Relaxed structures from a DFT study of Ru substituting for Al at the Σ5 (310)[001] symmetric tilt grain boundary in CsCl-type IrAl

They can include metastable forms and reference structures, such as a clean host or a free molecule. Learned potentials proposed many of the starting structures, and made any amorphous part.

A periodic cell (Al77Ir78Ru, net moment 1.8 μB), relaxed in r2SCAN with the first 24 atoms held:
156
Lattice="8.9808 0 0 0 9.4666 0 0 0 25.6128" pbc="T T T"
Al 1.497 4.186 0
Al 4.49 4.186 0
Al 7.484 4.186 0
Ir 0 9.082 0
Ir 2.994 9.082 0
Ir 5.987 9.082 0
Al 1.497 1.358 1.299
Al 4.49 1.358 1.299
Al 7.484 1.358 1.299
Ir 0 6.044 1.29
Ir 2.994 6.044 1.29
Ir 5.987 6.044 1.29
Al 1.497 7.976 1.957
Al 4.49 7.976 1.957
Al 7.484 7.976 1.957
Al 1.497 7.976 23.656
Al 4.49 7.976 23.656
Al 7.484 7.976 23.656
Al 1.497 1.358 24.313
Al 4.49 1.358 24.313
Al 7.484 1.358 24.313
Ir 0 6.044 24.323
Ir 2.994 6.044 24.323
Ir 5.987 6.044 24.323
Ir 0 3.26 2.095
Ir 2.994 3.26 2.096
Ir 5.987 3.259 2.09
Ir 0 0.39 3.076
Ir 2.994 0.39 3.076
Ir 5.987 0.389 3.079
Al 1.497 5.175 3.085
Al 4.49 5.175 3.084
Al 7.484 5.175 3.084
Al 1.497 2.354 3.996
Al 4.494 2.353 3.996
Al 7.481 2.353 3.996
Ir -0.001 7.082 4.04
Ir 2.994 7.082 4.041
Ir 5.987 7.082 4.046
Ir 2.995 4.234 4.992
Ir 5.987 4.232 4.992
Ir 8.98 4.233 4.992
Al 1.497 8.944 4.977
Al 4.492 8.946 4.981
Al 7.483 8.946 4.981
Ir 2.996 1.398 5.891
Ir 5.987 1.395 5.903
Ir 8.978 1.398 5.891
Al 1.497 6.147 5.915
Al 4.49 6.147 5.913
Al 7.485 6.147 5.913
Al 1.497 3.294 6.887
Al 4.491 3.289 6.892
Al 7.484 3.289 6.892
Ir 2.998 8.038 6.874
Ir 5.987 8.04 6.899
Ir 8.977 8.038 6.873
Al 1.497 0.494 7.79
Al 4.491 0.483 7.831
Al 7.484 0.483 7.83
Ir 3 5.202 7.805
Ir 5.987 5.207 7.809
Ir 8.975 5.201 7.804
Ir 0.003 2.352 8.746
Ir 2.992 2.353 8.746
Ir 5.987 2.356 8.759
Al 1.497 7.083 8.802
Al 4.495 7.092 8.812
Al 7.48 7.092 8.811
Al 1.497 4.249 9.714
Al 4.5 4.266 9.725
Al 7.475 4.266 9.725
Ir 0.03 9.026 9.659
Ir 2.964 9.026 9.66
Ir 5.987 9.047 9.745
Ir 2.998 6.154 10.68
Ir 5.987 6.205 10.739
Ir 8.976 6.154 10.677
Al 4.474 1.462 10.835
Al 7.501 1.461 10.835
Al 1.497 1.405 10.87
Ir 0.002 3.388 11.51
Ir 2.992 3.388 11.51
Ir 5.988 3.402 11.524
Al 4.41 8.153 11.504
Al 7.565 8.153 11.504
Ru 1.495 8.057 11.726
Ir 5.989 0.438 12.827
Al 1.498 5.343 12.795
Al 4.48 5.277 12.793
Al 7.497 5.276 12.793
Ir 3.014 0.637 12.91
Ir 8.964 0.638 12.912
Ir 3.004 3.45 14.095
Ir 5.989 3.456 14.097
Ir 8.974 3.45 14.096
Al 1.5 8.182 14.08
Al 4.486 8.175 14.1
Al 7.495 8.176 14.1
Al 1.499 1.54 14.826
Al 4.502 1.529 14.81
Al 7.476 1.529 14.811
Ir 3.009 6.239 14.889
Ir 5.991 6.243 14.885
Ir 8.972 6.24 14.888
Al 1.499 4.331 15.875
Al 4.49 4.331 15.887
Al 7.489 4.332 15.887
Ir 0.006 9.084 15.912
Ir 2.992 9.084 15.912
Ir 5.99 9.095 15.899
Al 1.499 7.126 16.792
Al 4.491 7.127 16.797
Al 7.488 7.127 16.797
Ir 0.002 2.407 16.87
Ir 2.996 2.407 16.87
Ir 5.989 2.407 16.865
Al 1.499 0.531 17.801
Al 4.491 0.531 17.797
Al 7.487 0.531 17.797
Ir 0.005 5.245 17.807
Ir 2.993 5.245 17.808
Ir 5.989 5.247 17.801
Al 1.498 3.332 18.731
Al 4.493 3.333 18.73
Al 7.484 3.333 18.73
Ir 0.002 8.073 18.717
Ir 2.994 8.073 18.717
Ir 5.989 8.077 18.71
Ir 0.001 1.427 19.717
Ir 2.994 1.427 19.717
Ir 5.988 1.427 19.715
Al 1.498 6.176 19.699
Al 4.492 6.176 19.696
Al 7.485 6.176 19.697
Ir 0 4.257 20.626
Ir 2.994 4.257 20.626
Ir 5.987 4.259 20.622
Al 1.498 8.969 20.629
Al 4.491 8.969 20.627
Al 7.485 8.969 20.627
Al 1.497 2.371 21.621
Al 4.492 2.371 21.62
Al 7.484 2.372 21.62
Ir 0 7.101 21.567
Ir 2.994 7.101 21.566
Ir 5.988 7.101 21.564
Ir 0 0.4 22.532
Ir 2.994 0.4 22.532
Ir 5.987 0.399 22.532
Al 1.497 5.187 22.528
Al 4.491 5.186 22.528
Al 7.484 5.186 22.528
Ir 0.001 3.265 23.525
Ir 2.994 3.265 23.525
Ir 5.988 3.264 23.523

A periodic cell (Al77Ir78Ru, net moment 1.3 μB), relaxed in r2SCAN with the first 24 atoms held:
156
Lattice="8.9808 0 0 0 9.4666 0 0 0 25.6128" pbc="T T T"
Al 1.497 4.186 0
Al 4.49 4.186 0
Al 7.484 4.186 0
Ir 0 9.082 0
Ir 2.994 9.082 0
Ir 5.987 9.082 0
Al 1.497 1.358 1.299
Al 4.49 1.358 1.299
Al 7.484 1.358 1.299
Ir 0 6.044 1.29
Ir 2.994 6.044 1.29
Ir 5.987 6.044 1.29
Al 1.497 7.976 1.957
Al 4.49 7.976 1.957
Al 7.484 7.976 1.957
Al 1.497 7.976 23.656
Al 4.49 7.976 23.656
Al 7.484 7.976 23.656
Al 1.497 1.358 24.313
Al 4.49 1.358 24.313
Al 7.484 1.358 24.313
Ir 0 6.044 24.323
Ir 2.994 6.044 24.323
Ir 5.987 6.044 24.323
Ir 0.003 3.264 2.085
Ir 2.994 3.264 2.086
Ir 5.989 3.263 2.086
Ir 0.001 0.398 3.073
Ir 2.994 0.398 3.074
Ir 5.987 0.396 3.073
Al 1.497 5.181 3.084
Al 4.492 5.18 3.084
Al 7.483 5.18 3.084
Al 1.497 2.367 3.99
Al 4.493 2.368 3.988
Al 7.484 2.368 3.987
Ir 2.995 7.091 4.028
Ir 5.987 7.091 4.038
Ir 8.98 7.091 4.028
Ir 2.995 4.245 4.989
Ir 5.987 4.245 4.994
Ir 8.98 4.244 4.988
Al 1.497 8.954 4.973
Al 4.492 8.957 4.973
Al 7.483 8.957 4.973
Ir 2.998 1.418 5.882
Ir 5.988 1.417 5.884
Ir 8.977 1.418 5.881
Al 1.497 6.162 5.903
Al 4.493 6.16 5.906
Al 7.483 6.16 5.906
Ir 3.003 8.041 6.848
Ir 8.973 8.041 6.847
Al 1.497 3.314 6.893
Al 4.493 3.311 6.903
Al 7.482 3.312 6.903
Ir 5.988 8.058 6.882
Al 1.498 0.519 7.764
Al 4.506 0.521 7.793
Al 7.469 0.521 7.793
Ir 2.998 5.233 7.806
Ir 5.988 5.238 7.815
Ir 8.978 5.232 7.806
Ir 0.008 2.377 8.758
Ir 2.987 2.377 8.758
Ir 5.988 2.39 8.763
Al 1.497 7.108 8.792
Al 4.494 7.119 8.81
Al 7.482 7.118 8.81
Ir 0 9.061 9.583
Ir 2.995 9.061 9.584
Al 1.497 4.324 9.702
Al 4.491 4.319 9.739
Al 7.484 4.319 9.739
Ir 5.988 9.091 9.711
Ir 5.987 6.242 10.74
Ir 0.003 6.264 10.749
Ir 2.991 6.264 10.747
Ru 1.496 1.428 10.945
Al 4.412 1.472 10.891
Al 7.564 1.472 10.891
Ir 5.987 3.407 11.514
Ir 0.033 3.479 11.529
Ir 2.961 3.479 11.528
Al 4.447 8.203 11.498
Al 7.529 8.204 11.498
Al 1.497 8.297 11.479
Al 1.499 5.326 12.818
Al 4.505 5.293 12.809
Al 7.471 5.293 12.81
Ir 5.989 0.423 12.858
Ir 0.047 0.448 13.043
Ir 2.952 0.447 13.041
Ir 0 3.427 14.108
Ir 2.997 3.426 14.108
Ir 5.989 3.42 14.108
Al 1.499 8.099 14.128
Al 4.49 8.12 14.114
Al 7.488 8.12 14.114
Al 4.504 1.499 14.82
Al 7.474 1.499 14.82
Al 1.499 1.516 14.887
Ir 2.999 6.205 14.913
Ir 5.989 6.211 14.906
Ir 8.979 6.205 14.914
Al 1.499 4.296 15.897
Al 4.495 4.295 15.898
Al 7.482 4.294 15.899
Ir 3.004 9.055 15.941
Ir 5.989 9.063 15.921
Ir 8.974 9.055 15.942
Al 1.498 7.104 16.82
Al 4.492 7.102 16.817
Al 7.485 7.102 16.818
Ir 2.998 2.385 16.886
Ir 5.989 2.38 16.882
Ir 8.979 2.385 16.886
Al 1.498 0.505 17.813
Al 4.492 0.508 17.812
Al 7.485 0.508 17.812
Ir 0.001 5.223 17.816
Ir 2.995 5.223 17.816
Ir 5.989 5.224 17.814
Al 1.498 3.314 18.743
Al 4.494 3.314 18.745
Al 7.482 3.314 18.745
Ir 0 8.055 18.73
Ir 2.996 8.056 18.73
Ir 5.988 8.056 18.726
Ir 0.001 1.413 19.726
Ir 2.994 1.413 19.725
Ir 5.988 1.41 19.726
Al 1.498 6.161 19.707
Al 4.491 6.16 19.707
Al 7.485 6.16 19.707
Ir 0 4.245 20.633
Ir 2.994 4.246 20.632
Ir 5.987 4.246 20.632
Al 1.497 8.956 20.637
Al 4.491 8.956 20.637
Al 7.485 8.956 20.637
Al 1.498 2.362 21.626
Al 4.491 2.362 21.626
Al 7.484 2.362 21.626
Ir 0 7.092 21.571
Ir 2.994 7.092 21.571
Ir 5.987 7.091 21.57
Ir 0 0.394 22.537
Ir 2.993 0.394 22.537
Ir 5.987 0.392 22.538
Al 1.497 5.181 22.534
Al 4.491 5.18 22.534
Al 7.484 5.18 22.535
Ir 0 3.262 23.526
Ir 2.993 3.262 23.526
Ir 5.987 3.261 23.526

A periodic cell (Al77Ir78Ru, net moment 1.7 μB), relaxed in r2SCAN with the first 24 atoms held:
156
Lattice="8.9808 0 0 0 9.4666 0 0 0 25.6128" pbc="T T T"
Al 1.497 4.186 0
Al 4.49 4.186 0
Al 7.484 4.186 0
Ir 0 9.082 0
Ir 2.994 9.082 0
Ir 5.987 9.082 0
Al 1.497 1.358 1.299
Al 4.49 1.358 1.299
Al 7.484 1.358 1.299
Ir 0 6.044 1.29
Ir 2.994 6.044 1.29
Ir 5.987 6.044 1.29
Al 1.497 7.976 1.957
Al 4.49 7.976 1.957
Al 7.484 7.976 1.957
Al 1.497 7.976 23.656
Al 4.49 7.976 23.656
Al 7.484 7.976 23.656
Al 1.497 1.358 24.313
Al 4.49 1.358 24.313
Al 7.484 1.358 24.313
Ir 0 6.044 24.323
Ir 2.994 6.044 24.323
Ir 5.987 6.044 24.323
Ir 0.001 3.261 2.09
Ir 2.996 3.262 2.09
Ir 5.989 3.261 2.09
Ir 0.001 0.394 3.081
Ir 2.994 0.394 3.081
Ir 5.987 0.393 3.08
Al 1.497 5.175 3.082
Al 4.49 5.177 3.083
Al 7.485 5.177 3.082
Al 1.498 2.361 3.995
Al 4.489 2.358 3.993
Al 7.487 2.358 3.992
Ir 0.002 7.09 4.042
Ir 2.992 7.09 4.042
Ir 5.987 7.09 4.043
Ir 0.001 4.238 4.984
Ir 2.993 4.238 4.983
Ir 5.987 4.239 4.986
Al 1.497 8.955 4.983
Al 4.488 8.955 4.982
Al 7.487 8.955 4.982
Ir 0.004 1.41 5.901
Ir 2.991 1.41 5.901
Ir 5.988 1.407 5.895
Al 1.497 6.155 5.908
Al 4.493 6.161 5.901
Al 7.482 6.161 5.9
Al 1.497 3.312 6.918
Al 4.494 3.3 6.882
Al 7.482 3.3 6.883
Ir 0.003 8.054 6.895
Ir 2.991 8.054 6.895
Ir 5.988 8.055 6.894
Al 1.497 0.503 7.821
Al 4.49 0.5 7.81
Al 7.485 0.5 7.81
Ir 3.021 5.224 7.784
Ir 5.987 5.228 7.798
Ir 8.954 5.226 7.784
Ir 3.016 2.364 8.775
Ir 5.987 2.366 8.751
Ir 8.959 2.363 8.774
Al 1.498 7.063 8.831
Al 4.489 7.107 8.808
Al 7.484 7.107 8.808
Al 4.503 4.3 9.713
Al 7.472 4.3 9.713
Ir 2.996 9.063 9.715
Ir 5.988 9.069 9.713
Ir 8.979 9.063 9.715
Ru 1.497 4.311 9.772
Ir 5.986 6.218 10.716
Ir 3.03 6.221 10.768
Ir 8.944 6.221 10.763
Al 1.498 1.483 10.859
Al 4.504 1.466 10.858
Al 7.471 1.466 10.858
Ir 3.039 3.397 11.535
Ir 5.987 3.415 11.517
Ir 8.934 3.397 11.536
Al 1.497 8.139 11.515
Al 4.499 8.141 11.521
Al 7.478 8.14 11.521
Ir 0.002 0.401 12.844
Ir 2.997 0.402 12.844
Ir 5.99 0.384 12.844
Al 1.498 5.288 12.823
Al 4.502 5.284 12.826
Al 7.476 5.284 12.825
Ir 0.003 3.423 14.103
Ir 2.995 3.424 14.103
Ir 5.989 3.423 14.107
Al 1.499 8.119 14.118
Al 4.485 8.113 14.12
Al 7.492 8.113 14.12
Al 1.499 1.494 14.782
Al 4.493 1.494 14.782
Al 7.485 1.494 14.782
Ir 0.004 6.212 14.914
Ir 2.994 6.211 14.914
Ir 5.989 6.212 14.905
Al 1.498 4.298 15.908
Al 4.492 4.294 15.898
Al 7.486 4.294 15.898
Ir 0.002 9.077 15.907
Ir 2.995 9.077 15.907
Ir 5.989 9.074 15.903
Al 1.498 7.109 16.814
Al 4.491 7.108 16.813
Al 7.486 7.108 16.813
Ir 0.004 2.383 16.866
Ir 2.993 2.383 16.866
Ir 5.989 2.381 16.866
Al 1.498 0.514 17.803
Al 4.492 0.514 17.801
Al 7.485 0.514 17.801
Ir 0.001 5.226 17.811
Ir 2.996 5.226 17.811
Ir 5.989 5.227 17.807
Al 1.498 3.312 18.734
Al 4.492 3.312 18.731
Al 7.485 3.312 18.731
Ir 0.001 8.06 18.718
Ir 2.995 8.06 18.718
Ir 5.988 8.06 18.717
Ir 0 1.412 19.717
Ir 2.995 1.412 19.717
Ir 5.988 1.412 19.716
Al 1.498 6.161 19.702
Al 4.492 6.161 19.702
Al 7.484 6.161 19.702
Ir 0 4.246 20.625
Ir 2.994 4.246 20.625
Ir 5.987 4.246 20.624
Al 1.497 8.959 20.633
Al 4.492 8.959 20.633
Al 7.484 8.959 20.633
Al 1.497 2.363 21.621
Al 4.491 2.363 21.621
Al 7.484 2.363 21.621
Ir 0 7.092 21.567
Ir 2.994 7.092 21.567
Ir 5.987 7.092 21.567
Ir 0 0.394 22.533
Ir 2.994 0.394 22.533
Ir 5.987 0.394 22.533
Al 1.497 5.179 22.531
Al 4.491 5.179 22.53
Al 7.484 5.179 22.531
Ir 0 3.261 23.523
Ir 2.994 3.261 23.523
Ir 5.987 3.261 23.523

A slab (Al77Ir78Ru), relaxed in r2SCAN with the first 24 atoms held:
156
Lattice="8.9808 0 0 0 9.4666 0 0 0 38.58" pbc="T T F"
Al 1.499 7.913 16.852
Al 4.492 7.913 16.852
Al 7.486 7.913 16.852
Al 1.499 1.309 17.515
Al 4.492 1.309 17.515
Al 7.486 1.309 17.515
Ir 0.002 5.98 17.542
Ir 2.995 5.98 17.542
Ir 5.989 5.98 17.542
Al 1.499 4.112 18.808
Al 4.492 4.112 18.808
Al 7.486 4.112 18.808
Ir 0.002 9.014 18.815
Ir 2.995 9.014 18.815
Ir 5.989 9.014 18.815
Al 1.499 1.297 20.113
Al 4.492 1.297 20.113
Al 7.486 1.297 20.113
Ir 0.002 5.979 20.097
Ir 2.995 5.979 20.097
Ir 5.989 5.979 20.097
Al 1.499 7.908 20.777
Al 4.492 7.908 20.777
Al 7.486 7.908 20.777
Al 1.501 5.067 6.491
Al 4.494 5.067 6.491
Al 7.488 5.067 6.491
Ir 0.005 3.242 7.345
Ir 2.999 3.242 7.345
Ir 5.992 3.242 7.345
Al 1.5 1.298 8.037
Al 4.494 1.298 8.037
Al 7.487 1.298 8.037
Ir 0.003 6.149 8.191
Ir 2.996 6.149 8.191
Ir 5.99 6.149 8.191
Al 1.5 4.262 9.11
Al 4.494 4.262 9.11
Al 7.487 4.262 9.11
Ir 0.001 8.996 9.115
Ir 2.995 8.996 9.115
Ir 5.989 8.997 9.115
Al 1.499 7.114 9.978
Al 4.493 7.114 9.977
Al 7.486 7.114 9.977
Ir 0.003 2.338 10.098
Ir 2.997 2.338 10.098
Ir 5.99 2.338 10.098
Al 1.499 0.415 10.931
Al 4.493 0.415 10.931
Al 7.487 0.415 10.931
Ir 0.003 5.188 11.028
Ir 2.996 5.188 11.028
Ir 5.99 5.188 11.028
Al 1.5 3.265 11.93
Al 4.493 3.265 11.93
Al 7.487 3.265 11.93
Ir 0.002 7.991 11.965
Ir 2.996 7.991 11.965
Ir 5.989 7.991 11.965
Ir 0.002 1.347 12.908
Ir 2.996 1.348 12.908
Ir 5.989 1.347 12.908
Al 1.499 6.109 12.904
Al 4.493 6.109 12.904
Al 7.486 6.109 12.904
Ir 0.002 4.192 13.834
Ir 2.996 4.192 13.834
Ir 5.99 4.192 13.834
Al 1.499 8.907 13.83
Al 4.493 8.907 13.83
Al 7.486 8.907 13.831
Al 1.499 2.3 14.801
Al 4.493 2.3 14.801
Al 7.486 2.3 14.801
Ir 0.002 7.037 14.795
Ir 2.996 7.037 14.795
Ir 5.989 7.036 14.796
Ir 0.002 0.339 15.744
Ir 2.996 0.339 15.743
Ir 5.989 0.339 15.744
Al 1.499 5.125 15.733
Al 4.492 5.124 15.734
Al 7.486 5.124 15.734
Ir 0.003 3.209 16.716
Ir 2.996 3.209 16.716
Ir 5.99 3.208 16.715
Ir 0.002 3.202 20.907
Ir 2.995 3.202 20.907
Ir 5.989 3.202 20.901
Ir 0.002 0.328 21.89
Ir 2.995 0.328 21.89
Ir 5.989 0.328 21.887
Al 1.499 5.12 21.894
Al 4.492 5.12 21.893
Al 7.487 5.119 21.893
Al 1.499 2.292 22.809
Al 4.494 2.292 22.808
Al 7.486 2.292 22.808
Ir 0.003 7.028 22.856
Ir 2.995 7.028 22.856
Ir 5.99 7.027 22.853
Ir 0.003 4.182 23.791
Ir 2.996 4.182 23.791
Ir 5.99 4.181 23.784
Al 1.499 8.887 23.808
Al 4.494 8.887 23.805
Al 7.485 8.887 23.805
Ir 0.003 1.339 24.706
Ir 2.997 1.34 24.706
Ir 5.99 1.34 24.705
Al 1.499 6.095 24.737
Al 4.492 6.096 24.729
Al 7.488 6.096 24.73
Al 1.5 3.256 25.674
Al 4.497 3.255 25.67
Al 7.483 3.255 25.67
Ir 0 7.98 25.71
Ir 2.999 7.979 25.709
Ir 5.99 7.975 25.703
Al 4.501 0.412 26.649
Al 7.479 0.412 26.649
Ir 3.005 5.142 26.608
Ir 8.976 5.142 26.608
Ir 5.99 5.151 26.6
Al 1.5 0.414 26.651
Ir 3.003 2.329 27.522
Ir 5.991 2.338 27.527
Ir 8.979 2.329 27.521
Al 1.5 7.036 27.648
Al 4.498 7.034 27.671
Al 7.484 7.035 27.671
Al 1.5 4.246 28.549
Ir 0.009 8.97 28.525
Ir 2.991 8.968 28.525
Ir 5.99 8.96 28.505
Al 4.517 4.274 28.566
Al 7.464 4.274 28.565
Al 4.503 1.429 29.47
Al 7.476 1.43 29.47
Al 1.5 1.464 29.467
Ir 0.023 6.112 29.468
Ir 2.978 6.112 29.467
Ir 5.991 6.163 29.501
Ir 3.014 3.344 30.358
Ir 5.99 3.315 30.372
Ir 8.967 3.343 30.357
Ru 1.496 7.942 30.519
Al 4.429 7.928 30.563
Al 7.551 7.929 30.565
Ir 5.989 0.407 31.243
Ir 0.012 0.476 31.251
Ir 2.985 0.474 31.251
Al 1.499 2.323 32.063
Al 4.513 2.265 32.084
Al 7.466 2.267 32.085

A slab (Al77Ir78Ru), relaxed in r2SCAN with the first 24 atoms held:
156
Lattice="8.9808 0 0 0 9.4666 0 0 0 38.58" pbc="T T F"
Al 1.499 7.913 16.852
Al 4.492 7.913 16.852
Al 7.486 7.913 16.852
Al 1.499 1.309 17.515
Al 4.492 1.309 17.515
Al 7.486 1.309 17.515
Ir 0.002 5.98 17.542
Ir 2.995 5.98 17.542
Ir 5.989 5.98 17.542
Al 1.499 4.112 18.808
Al 4.492 4.112 18.808
Al 7.486 4.112 18.808
Ir 0.002 9.014 18.815
Ir 2.995 9.014 18.815
Ir 5.989 9.014 18.815
Al 1.499 1.297 20.113
Al 4.492 1.297 20.113
Al 7.486 1.297 20.113
Ir 0.002 5.979 20.097
Ir 2.995 5.979 20.097
Ir 5.989 5.979 20.097
Al 1.499 7.908 20.777
Al 4.492 7.908 20.777
Al 7.486 7.908 20.777
Al 1.501 5.066 6.49
Al 4.495 5.066 6.49
Al 7.488 5.066 6.49
Ir 0.005 3.242 7.345
Ir 2.999 3.242 7.345
Ir 5.993 3.242 7.345
Al 1.501 1.297 8.037
Al 4.494 1.297 8.037
Al 7.488 1.297 8.037
Ir 0.004 6.148 8.191
Ir 2.997 6.147 8.191
Ir 5.991 6.148 8.191
Al 1.5 4.261 9.109
Al 4.494 4.261 9.109
Al 7.488 4.261 9.109
Ir 0.002 8.996 9.114
Ir 2.995 8.996 9.114
Ir 5.989 8.996 9.114
Al 1.5 7.114 9.977
Al 4.493 7.114 9.977
Al 7.487 7.114 9.977
Ir 0.004 2.337 10.098
Ir 2.997 2.337 10.098
Ir 5.991 2.337 10.098
Al 1.5 0.414 10.931
Al 4.493 0.414 10.931
Al 7.487 0.414 10.931
Ir 0.003 5.187 11.027
Ir 2.997 5.187 11.027
Ir 5.99 5.187 11.027
Al 1.5 3.264 11.929
Al 4.493 3.264 11.929
Al 7.487 3.264 11.929
Ir 0.003 7.991 11.964
Ir 2.996 7.991 11.964
Ir 5.99 7.99 11.964
Ir 0.003 1.347 12.907
Ir 2.996 1.347 12.907
Ir 5.99 1.347 12.907
Al 1.499 6.108 12.904
Al 4.493 6.108 12.904
Al 7.487 6.108 12.904
Ir 0.003 4.191 13.833
Ir 2.996 4.191 13.833
Ir 5.99 4.191 13.833
Al 1.499 8.907 13.83
Al 4.493 8.907 13.83
Al 7.486 8.907 13.83
Al 1.499 2.3 14.8
Al 4.493 2.3 14.8
Al 7.487 2.3 14.801
Ir 0.002 7.036 14.795
Ir 2.996 7.036 14.795
Ir 5.989 7.036 14.795
Ir 0.002 0.339 15.744
Ir 2.996 0.339 15.743
Ir 5.989 0.339 15.744
Al 1.499 5.124 15.733
Al 4.492 5.124 15.733
Al 7.486 5.124 15.733
Ir 0.003 3.208 16.715
Ir 2.996 3.208 16.715
Ir 5.99 3.208 16.715
Ir 0.003 3.203 20.902
Ir 2.996 3.203 20.903
Ir 5.989 3.203 20.904
Ir 0.002 0.33 21.889
Ir 2.995 0.33 21.89
Ir 5.989 0.331 21.89
Al 1.499 5.122 21.895
Al 4.492 5.122 21.895
Al 7.486 5.122 21.895
Al 1.499 2.294 22.81
Al 4.492 2.295 22.81
Al 7.487 2.295 22.81
Ir 0.003 7.031 22.855
Ir 2.994 7.031 22.856
Ir 5.989 7.031 22.854
Ir 0.003 4.185 23.787
Ir 2.995 4.184 23.788
Ir 5.989 4.185 23.786
Al 1.499 8.892 23.813
Al 4.492 8.89 23.809
Al 7.487 8.89 23.809
Ir 0.001 1.344 24.707
Ir 2.997 1.344 24.707
Ir 5.989 1.345 24.709
Al 1.499 6.101 24.737
Al 4.489 6.102 24.735
Al 7.49 6.102 24.735
Al 1.499 3.262 25.673
Al 4.499 3.267 25.672
Al 7.481 3.267 25.672
Ir 0.003 7.984 25.711
Ir 2.995 7.984 25.711
Ir 5.989 7.983 25.704
Ir 0.005 5.153 26.61
Ir 2.994 5.153 26.611
Ir 5.989 5.158 26.601
Al 1.5 0.431 26.686
Al 4.494 0.418 26.656
Al 7.486 0.418 26.656
Ir 5.99 2.345 27.535
Ir 8.973 2.349 27.52
Ir 3.007 2.351 27.52
Al 1.5 7.039 27.667
Al 4.492 7.04 27.671
Al 7.487 7.04 27.67
Ir 3 8.968 28.521
Ir 5.99 8.964 28.503
Ir 8.98 8.968 28.521
Al 1.499 4.227 28.614
Al 4.502 4.286 28.569
Al 7.478 4.286 28.569
Al 4.472 1.432 29.466
Al 7.508 1.432 29.465
Ir 0.003 6.146 29.486
Ir 2.996 6.145 29.488
Ir 5.989 6.157 29.479
Ru 1.5 1.495 29.57
Ir 5.99 3.316 30.37
Ir 3.076 3.384 30.437
Ir 8.903 3.382 30.438
Al 1.499 7.969 30.526
Al 4.506 7.895 30.58
Al 7.473 7.894 30.581
Ir 5.99 0.402 31.244
Ir 3.083 0.397 31.293
Ir 8.897 0.395 31.292
Al 1.498 2.222 32.038
Al 4.55 2.248 32.13
Al 7.43 2.247 32.13
